Relaxed crystal structures

ZrAu (P4/nmm), relaxed in r2SCAN:
{"group": "P4/nmm", "origin": 2, "cell": {"a": 3.54, "c": 6.357}, "sites": [["Au", "2c", 0.25, 0.25, 0.1274], ["Zr", "2c", 0.25, 0.25, 0.6512]]}

ZrAu (P4/nmm), relaxed in LDA:
{"group": "P4/nmm", "origin": 2, "cell": {"a": 3.477, "c": 6.242}, "sites": [["Au", "2c", 0.25, 0.25, 0.1265], ["Zr", "2c", 0.25, 0.25, 0.6505]]}

ZrPt (P4/nmm), relaxed in r2SCAN:
{"group": "P4/nmm", "origin": 2, "cell": {"a": 3.561, "c": 6.085}, "sites": [["Pt", "2c", 0.25, 0.25, 0.1469], ["Zr", "2c", 0.25, 0.25, 0.6723]]}

ZrTe (R-3m), relaxed in r2SCAN:
{"group": "R-3m", "cell": {"a": 3.77, "c": 28.234}, "sites": [["Zr", "6c", 0, 0, 0.1237], ["Te", "6c", 0, 0, 0.3917]]}

ZrAu (P4mm), relaxed in r2SCAN:
{"group": "P4mm", "cell": {"a": 3.482, "c": 9.898}, "sites": [["Au", "1a", 0, 0, 0], ["Zr", "1b", 0.5, 0.5, 0.1484], ["Zr", "1a", 0, 0, 0.3439], ["Au", "1b", 0.5, 0.5, 0.5043], ["Zr", "1a", 0, 0, 0.6922], ["Au", "1b", 0.5, 0.5, 0.8387]]}

ZrAu (P4/mmm), relaxed in r2SCAN:
{"group": "P4/mmm", "cell": {"a": 3.526, "c": 9.685}, "sites": [["Au", "1a", 0, 0, 0], ["Au", "2h", 0.5, 0.5, 0.1533], ["Zr", "2g", 0, 0, 0.3067], ["Zr", "1d", 0.5, 0.5, 0.5]]}

ZrTe (P-3m1), relaxed in r2SCAN:
{"group": "P-3m1", "cell": {"a": 3.796, "c": 25.243}, "sites": [["Zr", "2d", "1/3", "2/3", 0.0455], ["Te", "2c", 0, 0, 0.1239], ["Zr", "2d", "1/3", "2/3", 0.2017], ["Te", "2c", 0, 0, 0.2776], ["Zr", "2d", "1/3", "2/3", 0.357], ["Te", "2d", "1/3", "2/3", 0.5702]]}

ZrTe (R-3m), relaxed in r2SCAN:
{"group": "R-3m", "cell": {"a": 3.801, "c": 238.142}, "sites": [["Zr", "6c", 0, 0, 0.0149], ["Zr", "6c", 0, 0, 0.0315], ["Zr", "6c", 0, 0, 0.0478], ["Zr", "6c", 0, 0, 0.0641], ["Zr", "6c", 0, 0, 0.0803], ["Zr", "6c", 0, 0, 0.0966], ["Zr", "6c", 0, 0, 0.1129], ["Zr", "6c", 0, 0, 0.1291], ["Zr", "6c", 0, 0, 0.1453], ["Zr", "6c", 0, 0, 0.1619], ["Te", "6c", 0, 0, 0.3405], ["Te", "6c", 0, 0, 0.3568], ["Te", "6c", 0, 0, 0.373], ["Te", "6c", 0, 0, 0.3893], ["Te", "6c", 0, 0, 0.4055], ["Te", "6c", 0, 0, 0.4218], ["Te", "6c", 0, 0, 0.4381], ["Te", "6c", 0, 0, 0.4543], ["Te", "6c", 0, 0, 0.4706], ["Te", "6c", 0, 0, 0.4869]]}

ZrTe (R-3m), relaxed in r2SCAN:
{"group": "R-3m", "cell": {"a": 3.791, "c": 75.676}, "sites": [["Zr", "6c", 0, 0, 0.0471], ["Zr", "6c", 0, 0, 0.0994], ["Zr", "6c", 0, 0, 0.1515], ["Te", "6c", 0, 0, 0.3561], ["Te", "6c", 0, 0, 0.4074], ["Te", "6c", 0, 0, 0.4587]]}
